Relaxed crystal structures

HBr (Cmc21), relaxed in optB86b-vdW:
{"group": "Cmc2_1", "cell": {"a": 6.234, "b": 5.204, "c": 5.374}, "sites": [["H", "4a", 0, 0.0561, 0], ["Br", "4a", 0, 0.2569, 0.1933]]}

HBrO (Pnma), relaxed in optB86b-vdW:
{"group": "Pnma", "cell": {"a": 4.316, "b": 7.061, "c": 7.324}, "sites": [["H", "4c", 0.1535, 0.25, 0.2288], ["Br", "4a", 0, 0, 0], ["O", "4c", 0.4581, 0.25, 0.3497]]}

OH2Br2 (P21), relaxed in optB86b-vdW:
{"group": "P2_1", "cell": {"a": 7.407, "b": 4.268, "c": 7.029, "beta": 122.12}, "sites": [["O", "2a", 0.0917, 0, 0.9788], ["Br", "2a", 0.4628, 0.209, 0.2295], ["Br", "2a", 0.8058, 0.4479, 0.4327], ["H", "2a", 0.0959, 0.9665, 0.8427], ["H", "2a", 0.0431, 0.7975, 0.0113]]}

OH2Br2Cl (P1), relaxed in optB86b-vdW:
{"group": "P1", "cell": {"a": 7.348, "b": 4.207, "c": 8.083, "alpha": 98.97, "beta": 91.61, "gamma": 80.97}, "sites": [["O", "1a", 0.1103, 0.997, 0.9846], ["O", "1a", 0.9001, 0.568, 0.0361], ["Br", "1a", 0.3623, 0.1771, 0.1631], ["Br", "1a", 0.6468, 0.4141, 0.8497], ["Br", "1a", 0.8733, -0.0453, 0.4447], ["Br", "1a", 0.1338, -0.3443, 0.5667], ["Cl", "1a", 0.5834, 0.3965, 0.3141], ["Cl", "1a", 0.424, 1.2029, 0.6991], ["H", "1a", 0.1554, 0.9557, 0.8685], ["H", "1a", 0.8528, 0.633, 0.151], ["H", "1a", -0.0261, 0.7407, 0.0145], ["H", "1a", 1.0304, 0.2188, 1]]}

H3Br3O2 (P1), relaxed in optB86b-vdW:
{"group": "P1", "cell": {"a": 5.624, "b": 4.37, "c": 8.648, "alpha": 96.81, "beta": 59.04, "gamma": 113.62}, "sites": [["O", "1a", 0, 0, 0], ["O", "1a", 0.6885, 0.3806, 0.1415], ["Br", "1a", 0.3766, 0.1956, 0.0835], ["Br", "1a", 0.5989, 0.5631, 0.4535], ["Br", "1a", 0.5882, 0.8328, 0.7104], ["H", "1a", 0.8018, 0.2289, 0.0916], ["H", "1a", 0.8842, 0.7502, 0.0481], ["H", "1a", 0.1247, 1.0125, 0.8677]]}

H3Br3O2 (P1), relaxed in optB86b-vdW:
{"group": "P1", "cell": {"a": 5.458, "b": 4.318, "c": 8.125, "alpha": 95.36, "beta": 75.42, "gamma": 113.95}, "sites": [["O", "1a", 0, 0, 0], ["O", "1a", 0.7537, 0.3996, 0.1395], ["Br", "1a", 0.3643, 0.19, 0.067], ["Br", "1a", 0.6723, 0.6674, 0.4591], ["Br", "1a", 0.57, 0.9061, 0.7287], ["H", "1a", 0.852, 0.2453, 0.0861], ["H", "1a", 0.8547, 0.6255, 0.0758], ["H", "1a", 0.0471, 0.0125, 0.8753]]}

H3Br4O2Cl (P1), relaxed in optB86b-vdW:
{"group": "P1", "cell": {"a": 5.427, "b": 4.193, "c": 10.868, "alpha": 87.42, "beta": 106.03, "gamma": 106.94}, "sites": [["O", "1a", 0, 0, 0], ["O", "1a", 0.8467, 0.4347, 0.1023], ["Br", "1a", 0.4656, 0.228, 0.0553], ["Br", "1a", 0.0789, 0.6616, 0.3157], ["Cl", "1a", 0.3113, -0.0767, 0.5059], ["Br", "1a", 0.972, 0.6387, 0.6484], ["Br", "1a", 0.6528, 0.369, 0.7645], ["H", "1a", 0.9164, 0.2596, 0.0735], ["H", "1a", 0.9369, 0.7642, 0.0306], ["H", "1a", 0.9172, 0.9989, 0.9072]]}

H3Br4O2Cl (P1), relaxed in HSE06+D3:
{"group": "P1", "cell": {"a": 5.467, "b": 4.222, "c": 10.975, "alpha": 87.88, "beta": 104.61, "gamma": 106.53}, "sites": [["O", "1a", 0, 0, 0], ["O", "1a", 0.8401, 0.4278, 0.1005], ["Br", "1a", 0.4802, 0.2365, 0.0567], ["Br", "1a", 0.0838, 0.6709, 0.318], ["Cl", "1a", 0.3066, 0.9219, 0.4968], ["Br", "1a", 0.9519, 0.631, 0.6495], ["Br", "1a", 0.6492, 0.3813, 0.7635], ["H", "1a", 0.9106, 0.2624, 0.0694], ["H", "1a", 0.9384, 0.7763, 0.0317], ["H", "1a", 0.9211, 0.9872, 0.9106]]}
